Relaxed crystal structures

La3Co2C3 (P-62m), relaxed in r2SCAN:
{"group": "P-62m", "cell": {"a": 6.249, "c": 3.963}, "sites": [["La", "3f", 0.2938, 0, 0], ["Co", "2d", "1/3", "2/3", 0.5], ["C", "3g", 0.5788, 0, 0.5]]}

La3Co2C3 (I4/mmm), relaxed in r2SCAN:
{"group": "I4/mmm", "cell": {"a": 3.873, "c": 19.894}, "sites": [["La", "2b", 0, 0, 0.5], ["La", "4e", 0, 0, 0.3168], ["Co", "4e", 0, 0, 0.0918], ["C", "2a", 0, 0, 0], ["C", "4e", 0, 0, 0.183]]}

La3Co2C3 (Cm), relaxed in r2SCAN:
{"group": "Cm", "cell": {"a": 19.433, "b": 3.977, "c": 3.732, "beta": 94.4}, "sites": [["La", "2a", 0, 0, 0], ["La", "2a", 0.1818, 0, 0.392], ["La", "2a", 0.3651, 0, 0.4633], ["Co", "2a", 0.1007, 0.5, 0.8479], ["Co", "2a", 0.2738, 0.5, 0.9263], ["C", "2a", 0.0167, 0.5, 0.5152], ["C", "2a", 0.0766, 0.5, 0.3336], ["C", "2a", 0.2778, 0.5, 0.4253]]}

La3Co2C3 (P1), relaxed in r2SCAN:
{"group": "P1", "cell": {"a": 6.841, "b": 6.868, "c": 7.01, "alpha": 71.37, "beta": 82.72, "gamma": 71.7}, "sites": [["La", "1a", 0, 0, 0], ["La", "1a", 0.0463, 0.3787, 0.3407], ["La", "1a", 0.3575, 0.7816, 0.6508], ["La", "1a", 0.5001, 0.6976, 0.1649], ["La", "1a", 0.6196, 0.1395, 0.4096], ["La", "1a", 0.9326, 0.5775, 0.7761], ["Co", "1a", 0.3714, 0.4157, 0.577], ["Co", "1a", 0.3971, 0.3733, 0.0126], ["Co", "1a", 0.4097, 0.1084, 0.8698], ["Co", "1a", 0.668, 0.2796, 0.7791], ["C", "1a", 0.2026, 0.6275, 0.0056], ["C", "1a", 0.2341, 0.198, 0.6635], ["C", "1a", 0.3187, 0.1313, 0.1267], ["C", "1a", 0.6469, 0.4616, 0.5191], ["C", "1a", 0.6686, 0.3889, 0.9932], ["C", "1a", 0.6789, 0.982, 0.8161]]}

La3Co2C3 (Pm), relaxed in r2SCAN:
{"group": "Pm", "cell": {"a": 19.53, "b": 3.987, "c": 7.617, "beta": 77.27}, "sites": [["La", "1a", 0, 0, 0], ["La", "1a", 0.1962, 0, 0.0529], ["La", "1a", 0.1965, 0, 0.5526], ["La", "1a", 0.3983, 0, 0.0952], ["La", "1a", 0.3987, 0, 0.595], ["La", "1a", 0.6706, 0, 0.9379], ["La", "1a", 0.6754, 0, 0.4362], ["La", "1a", 0.9997, 0, 0.5006], ["La", "1b", 0.5344, 0.5, 0.2713], ["La", "1b", 0.5352, 0.5, 0.7701], ["La", "1b", 0.86, 0.5, 0.831], ["La", "1b", 0.8614, 0.5, 0.3287], ["Co", "1a", 0.7956, 0, 0.1259], ["Co", "1a", 0.7969, 0, 0.6029], ["Co", "1b", 0.1035, 0.5, 0.854], ["Co", "1b", 0.1036, 0.5, 0.3538], ["Co", "1b", 0.2868, 0.5, 0.2546], ["Co", "1b", 0.2867, 0.5, 0.7548], ["Co", "1b", 0.7394, 0.5, 0.1292], ["Co", "1b", 0.7399, 0.5, 0.6638], ["C", "1a", 0.5306, 0, 0.0501], ["C", "1a", 0.5322, 0, 0.5485], ["C", "1b", 0.0105, 0.5, 0.253], ["C", "1b", 0.0104, 0.5, 0.7532], ["C", "1b", 0.0721, 0.5, 0.1247], ["C", "1b", 0.072, 0.5, 0.6245], ["C", "1b", 0.1951, 0.5, 0.3032], ["C", "1b", 0.195, 0.5, 0.8034], ["C", "1b", 0.3185, 0.5, 0.4833], ["C", "1b", 0.3186, 0.5, 0.9831], ["C", "1b", 0.3784, 0.5, 0.351], ["C", "1b", 0.3784, 0.5, 0.8505]]}

La3Co2C3 (P21/c), relaxed in r2SCAN:
{"group": "P2_1/c", "cell": {"a": 6.587, "b": 12.4, "c": 8.817, "beta": 125.18}, "sites": [["La", "4e", 0.0174, 0.1214, 0.1219], ["La", "4e", 0.2779, 0.5884, 0.0573], ["La", "4e", 0.3574, 0.142, 0.9141], ["Co", "4e", 0.2668, 0.7075, 0.7584], ["Co", "4e", 0.2976, 0.1512, 0.5507], ["C", "4e", 0.0093, 0.2178, 0.3886], ["C", "4e", 0.3578, 0.0049, 0.1254], ["C", "4e", 0.4014, 0.5796, 0.7428]]}
